Relaxed surfaces of TiZnGa5N7 (P1)

Miller indices refer to the conventional cell with roughly a = 4.5 Å, b = 5.5 Å, c = 7.2 Å, alpha = 97.5°, beta = 90.0°, gamma = 114.2°. A slab's termination, or an adsorbate's site, needn't be the most stable one. Unless it was free, the lattice is the bulk crystal's, which may come from another functional.

A (211) slab (35 Ga, 49 N, 7 Ti and 7 Zn atoms), relaxed in r2SCAN with the first 42 atoms held:
98
Lattice="9.6003 0 0 -1.1117 10.5515 0 0 0 24.3973" pbc="T T F"
N 2.161 2.628 10.543
Ga 2.682 0.751 10.617
N 6.413 1.137 10.615
Ga 7.996 2.303 10.623
Ga 3.749 3.775 10.604
N 7.468 4.177 10.629
Ga -0.554 5.31 10.621
N 3.114 5.63 10.627
Zn 4.796 6.798 10.631
N 8.517 7.178 10.611
Ga 0.493 8.328 10.608
N 4.23 8.769 10.624
Ti 5.845 9.804 10.622
N 0.013 10.183 10.662
N 6.938 9.415 12.139
Ga 0.036 0.011 12.2
N 3.756 0.413 12.225
Ga 5.334 1.546 12.217
N 9.002 1.866 12.224
Zn 1.084 3.033 12.227
N 4.805 3.414 12.208
Ga 6.381 4.564 12.204
N 0.518 5.005 12.221
Ti 2.133 6.039 12.218
Ga 7.458 7.538 12.214
N 1.589 7.924 12.212
Ga 3.172 9.09 12.219
N 5.901 6.419 12.258
N 3.225 5.651 13.735
Ga 2.669 0.8 13.8
N 6.406 1.241 13.817
Ti 8.021 2.275 13.815
Ga 3.746 3.774 13.81
N 7.477 4.16 13.808
Ga -0.54 5.326 13.816
Ga 4.813 6.798 13.796
N 8.532 7.2 13.822
Ga 0.511 8.333 13.814
N 4.178 8.653 13.82
Zn 5.86 9.821 13.823
N -0.019 10.201 13.804
N 2.189 2.655 13.855
N -0.002 10.159 7.256
N 6.406 1.123 7.397
N 7.443 4.166 7.391
Ti 4.827 6.769 7.364
N 8.498 7.174 7.415
N 2.098 2.621 7.508
N 3.343 5.785 7.524
N 4.333 8.556 7.495
Ga 2.437 0.796 7.632
Ga 7.765 2.357 7.631
Ga 8.814 5.375 7.642
Ga 0.279 8.399 7.613
Zn 3.554 3.858 7.661
Ga 5.635 9.889 7.661
N 5.883 6.393 8.933
Zn 0.038 0.023 8.953
N 3.759 0.361 8.981
Ga 5.303 1.525 8.961
N 9.047 1.963 9.007
Ti 1.059 3.028 8.982
Ga 6.376 4.527 9.003
N 0.543 4.938 8.984
Ga 2.133 6.088 8.983
Ga 7.431 7.548 9.002
N 1.571 7.933 9.003
Ga 3.153 9.037 8.974
N 6.867 9.404 9.031
N 4.86 3.377 9.057
N 9.116 1.872 15.341
Ga 0.017 0.012 15.447
N 3.763 0.425 15.431
Ga 1.07 3.036 15.392
N 0.498 4.892 15.402
N 5.873 6.422 15.434
N 1.607 8.01 15.405
Ti 3.18 9.093 15.427
Ga 5.362 1.575 15.502
N 4.839 3.45 15.453
Ga 6.43 4.572 15.469
Zn 2.13 6.056 15.454
Ga 7.462 7.53 15.459
N 6.994 9.39 15.497
Ga 5.683 9.937 16.747
Ga 2.451 0.897 16.799
Zn 7.812 2.36 16.831
Ga 3.519 3.894 16.796
Ga 4.555 6.825 16.777
Ga 0.329 8.416 16.768
N 7.673 4.301 16.915
N 8.681 7.043 16.917
N 4.293 8.668 16.881
N 2.114 2.699 17.018
N -0.003 10.204 17.039
N 6.383 1.139 17.05
Ti -0.422 5.256 17.056
N 3.201 5.663 17.154

A (014) slab (35 Ga, 49 N, 7 Ti and 7 Zn atoms), relaxed in r2SCAN with the first 42 atoms held:
98
Lattice="4.5238 0 0 0.003 22.3311 0 0 0 24.4176" pbc="T T F"
N 3.322 1.491 10.609
Zn 0.004 3.136 10.629
N 3.349 4.81 10.61
Ti 4.515 6.328 10.628
N 3.446 7.918 10.551
Ga 0.013 9.522 10.596
N 3.38 11.112 10.623
Ga 0.007 12.716 10.599
N 3.408 14.302 10.613
Ga 4.522 15.904 10.586
N 3.385 17.49 10.611
Ga 4.508 19.09 10.631
Ga 4.508 22.26 10.624
N 3.425 20.672 10.665
Ga 2.243 1.535 12.231
Ga 2.243 4.706 12.225
N 1.06 6.267 12.21
Zn 2.266 7.913 12.229
N 1.087 9.587 12.211
Ti 2.253 11.105 12.229
N 1.184 12.695 12.152
Ga 2.275 14.299 12.197
N 1.118 15.889 12.224
Ga 2.268 17.493 12.199
N 1.146 19.078 12.213
Ga 2.26 20.681 12.187
N 1.123 22.267 12.212
N 1.16 3.118 12.266
N 3.404 1.524 13.814
Ga 4.518 3.127 13.787
N 3.382 4.713 13.812
Ga 4.504 6.312 13.832
Ga 4.504 9.482 13.825
N 3.321 11.044 13.81
Zn 0.004 12.69 13.83
N 3.349 14.364 13.811
Ti 4.515 15.881 13.83
N 3.446 17.471 13.753
Ga 0.013 19.076 13.798
N 3.379 20.666 13.825
Ga 0.006 22.269 13.8
N 3.421 7.895 13.866
N 3.55 20.591 7.336
N 3.427 4.742 7.393
N 3.41 7.943 7.374
N 3.418 11.126 7.418
N 3.332 14.305 7.367
Ti 0.057 19.046 7.357
N 3.436 1.521 7.505
N 3.422 17.687 7.492
Ga 4.298 6.354 7.595
Ga 4.309 9.547 7.626
Ga 4.276 12.771 7.615
Zn 4.295 15.917 7.625
Ga 4.317 3.153 7.668
Ga 4.32 22.209 7.665
N 1.212 3.154 8.929
Ga 2.265 7.951 8.944
Ga 2.24 11.153 8.939
Ga 2.25 14.337 8.94
Ti 2.245 1.527 8.999
Ga 2.267 4.759 8.951
N 1.136 6.343 8.989
N 1.159 9.526 8.99
N 1.126 12.715 8.993
Ga 2.241 17.501 9.013
N 1.062 19.053 9.005
Zn 2.296 20.611 8.976
N 1.131 22.321 9.015
N 1.169 15.916 9.05
Ga 2.273 1.557 15.395
N 1.112 3.126 15.448
Ga 2.264 4.687 15.406
N 1.175 6.278 15.427
Ga 2.265 7.904 15.438
N 1.139 9.468 15.438
N 1.069 15.83 15.431
N 1.102 19.12 15.428
N 1.197 22.307 15.377
Ga 2.234 11.084 15.489
N 1.175 12.663 15.489
Ga 2.229 14.266 15.486
Zn 2.255 17.452 15.529
Ti 2.229 20.666 15.461
Ga 4.328 6.328 16.751
Ga 4.304 9.478 16.802
Ga 4.306 12.674 16.779
Ga 4.276 19.007 16.808
Zn 4.308 22.284 16.768
N 3.464 1.721 16.924
N 3.509 4.632 16.925
Ga 4.268 15.861 16.858
N 3.369 20.643 16.919
N 3.395 7.867 17.048
N 3.416 11.061 17.024
N 3.383 14.252 17.039
Ti 0.031 3.121 17.079
N 3.432 17.451 17.192

A (2-23) slab (35 Ga, 49 N, 7 Ti and 7 Zn atoms), relaxed in r2SCAN with the first 42 atoms held:
98
Lattice="5.5223 0 0 -1.9042 18.2973 0 0 0 24.426" pbc="T T F"
Ga 5.502 0.019 10.624
Ga 3.669 2.593 10.603
N 1.834 3.258 10.632
Ga 1.827 5.206 10.62
N -0.021 5.8 10.631
Zn -0.022 7.851 10.634
N 3.577 8.532 10.596
Ga 3.644 10.48 10.618
N 1.795 11.112 10.616
Ga 1.8 13.054 10.615
N -0.051 13.738 10.618
Ti -0.053 15.7 10.623
N 3.674 16.358 10.551
N 3.697 0.678 10.675
Ga 2.762 0.028 12.218
N 0.913 0.661 12.216
Ga 0.918 2.602 12.215
N 4.589 3.287 12.218
Ti 4.586 5.249 12.224
N 2.791 5.907 12.151
Ga 2.715 7.865 12.224
Ga 0.882 10.439 12.203
N -0.953 11.104 12.232
Ga -0.96 13.052 12.221
N 2.715 13.646 12.231
Zn 2.713 15.697 12.234
N 0.79 16.378 12.196
N 0.91 8.524 12.275
N 3.687 0.653 13.833
Ga 3.679 2.601 13.821
N 1.832 3.194 13.832
Zn 1.831 5.246 13.834
N -0.092 5.926 13.797
Ga -0.025 7.874 13.818
N 3.648 8.507 13.817
Ga 3.653 10.448 13.816
N 1.802 11.133 13.818
Ti 1.799 13.095 13.824
N 0.004 13.753 13.751
Ga -0.072 15.711 13.825
Ga 3.617 18.285 13.804
N 3.646 16.37 13.875
Ti 0.068 0.06 7.357
N 3.877 0.668 7.364
N 1.831 3.19 7.41
N 0.015 5.85 7.422
N 1.742 11.152 7.36
N -0.087 13.759 7.386
N 3.697 8.433 7.53
N 3.67 16.512 7.476
Ga 1.646 5.03 7.627
Zn 3.448 10.364 7.605
Ga 1.571 12.936 7.61
Ga 3.51 2.461 7.665
Ga -0.155 7.686 7.671
Ga -0.25 15.551 7.663
N 0.957 8.545 8.936
Ga 0.868 10.497 8.928
Ga -1.014 13.031 8.941
N 0.866 0.672 8.983
Ga 0.897 2.594 9.027
N 4.6 3.266 9.008
Ga 4.589 5.204 8.977
N 2.754 5.835 8.988
Ti 2.738 7.838 8.979
N 2.706 13.758 8.995
Ga 2.697 15.695 8.977
N 0.874 16.291 9.018
Zn 0.888 18.287 9.005
N -0.937 11.141 9.065
N 4.632 3.333 15.366
Ga 2.736 7.891 15.442
N 0.919 8.53 15.446
Ga 0.91 10.443 15.425
N -0.935 11.06 15.444
N 2.679 13.757 15.402
N 0.873 16.313 15.438
N 0.939 0.646 15.451
Ti 0.893 2.615 15.467
Ga 4.543 5.247 15.471
N 2.779 5.991 15.512
Zn -0.949 13.088 15.466
Ga 2.715 15.717 15.461
Ga 0.875 18.28 15.505
Zn 3.512 2.449 16.834
Ga 1.626 5.176 16.763
Ga -0.201 7.743 16.772
Ga 1.611 13.001 16.791
Ga -0.218 15.51 16.832
Ga 3.434 18.12 16.834
N 1.809 3.353 16.889
N 1.971 11.137 16.915
N -0.037 5.949 17.035
N 3.73 8.729 16.954
N 3.698 0.584 17.062
Ti 3.717 10.558 17.057
N 3.654 16.293 17.054
N -0.025 13.69 17.191

A (03-2) slab (35 Ga, 49 N, 7 Ti and 7 Zn atoms), relaxed in r2SCAN with the first 42 atoms held:
98
Lattice="4.5238 0 0 0.0123 22.4098 0 0 0 24.4" pbc="T T F"
N 1.068 4.831 10.54
Ga 0.018 0.042 10.596
N 1.15 1.626 10.591
Ga 4.513 3.209 10.593
Ti 4.524 6.412 10.592
N 1.127 8.018 10.591
Ga 0.007 9.656 10.598
N 1.172 11.178 10.581
Zn 0.016 12.815 10.591
N 1.197 14.493 10.587
Ga 0.02 16.046 10.6
N 1.136 17.634 10.589
Ga 4.521 19.222 10.573
N 1.104 20.838 10.67
N 3.338 19.245 12.135
N 3.384 0.023 12.186
Ga 2.265 1.661 12.193
N 3.43 3.183 12.176
Zn 2.274 4.82 12.186
N 3.454 6.498 12.182
Ga 2.277 8.051 12.195
N 3.394 9.639 12.184
Ga 2.255 11.227 12.169
Ga 2.288 14.456 12.191
N 3.42 16.041 12.186
Ga 2.259 17.623 12.188
Ti 2.27 20.827 12.187
N 3.362 12.842 12.265
N 1.072 11.25 13.73
Ga 0.011 0.056 13.79
N 1.128 1.644 13.779
Ga 4.513 3.232 13.764
Ga 0.022 6.461 13.786
N 1.154 8.045 13.781
Ga 4.517 9.628 13.784
Ti 4.528 12.832 13.782
N 1.131 14.438 13.781
Ga 0.011 16.076 13.788
N 1.176 17.597 13.771
Zn 0.02 19.234 13.781
N 1.201 20.912 13.777
N 1.096 4.847 13.86
N 1.197 4.709 7.323
Ti 4.45 0.032 7.35
N 1.185 8.053 7.353
N 1.096 11.222 7.384
N 1.149 17.664 7.376
N 0.962 20.933 7.378
N 1.033 1.483 7.49
Zn 0.289 6.386 7.509
N 1.057 14.441 7.514
Ga 0.233 9.578 7.598
Ga 0.229 16.094 7.636
Ga 0.222 19.252 7.639
Ga 0.226 3.226 7.653
Ga 0.19 12.77 7.654
Ga 2.266 4.822 8.911
Ga 2.284 8.004 8.903
N 3.294 12.833 8.923
N 3.443 0.058 8.981
Ga 2.275 1.608 9
N 3.369 3.187 8.981
N 3.375 6.403 9.047
N 3.401 9.621 8.98
Ga 2.249 11.162 8.954
Ti 2.27 14.418 8.973
N 3.376 16.043 8.98
Ga 2.28 17.668 8.969
N 3.404 19.205 8.974
Zn 2.27 20.863 8.955
N 3.376 0.01 15.384
Ga 2.249 1.637 15.439
N 3.334 3.209 15.353
Ti 2.278 4.829 15.423
N 3.374 6.466 15.392
Ga 2.283 8.096 15.428
N 3.42 9.634 15.389
N 3.46 12.935 15.391
Ga 2.297 14.452 15.429
N 3.37 16.086 15.391
Ga 2.26 17.675 15.362
Ga 2.286 20.843 15.388
Zn 2.281 11.252 15.499
N 3.363 19.248 15.49
Ga 0.21 0.067 16.727
Ga 0.246 6.509 16.739
Ga 0.219 16.031 16.712
Zn 0.227 3.203 16.797
Ga 0.222 9.696 16.775
Ga 0.267 12.846 16.812
N 1.139 4.898 16.883
N 1.012 17.736 16.892
N 1.007 20.731 16.876
N 1.181 1.553 17.031
N 1.134 8.093 16.988
N 1.158 14.494 16.996
Ti 4.491 19.244 17.021
N 1.09 11.272 17.146

A (1-11) slab (15 Ga, 21 N, 3 Ti and 3 Zn atoms), relaxed in r2SCAN with the first 14 atoms held:
42
Lattice="5.5223 0 0 2.7354 8.0075 0 0 0 25.2629" pbc="T T F"
N 3.685 2.498 11.007
Ga 5.532 1.914 11.115
N 0.017 0.008 11.516
Ga 4.587 7.358 11.62
N 4.616 5.496 12.073
Ga 6.421 4.84 12.155
N 6.496 2.907 12.475
Ti 2.769 2.276 12.677
N 2.772 0.353 13.064
Ga 7.359 7.689 13.198
N 7.354 5.787 13.587
Ga 3.68 5.168 13.715
N 3.613 3.255 14.083
Zn 5.536 2.595 14.256
N 1.739 4.366 7.433
Ga 3.424 3.785 7.673
N 3.708 1.96 7.86
Ga 5.354 1.252 8.218
N 2.744 7.445 8.379
N 4.572 4.879 8.737
Ga 4.384 6.72 8.706
Ti 6.397 4.205 8.94
N 0.938 2.25 9.439
Ga 2.751 1.589 9.476
N 5.509 7.695 9.924
Ga 7.338 7.03 10.018
N 7.282 5.168 10.454
Zn 3.648 4.5 10.588
Ga 1.831 0.006 14.728
N 5.519 0.598 14.712
N 4.616 6.127 15.203
Ga 6.439 5.487 15.294
Ga 2.755 2.957 15.792
N 6.479 3.614 15.766
N 2.851 1 16.112
Ti 4.634 0.303 16.433
Ga 3.495 5.594 16.66
N 7.393 6.473 16.689
Ga 5.326 3.115 17.166
N 3.653 3.866 17.262
Zn 1.703 0.998 17.558
N 5.466 1.354 17.818
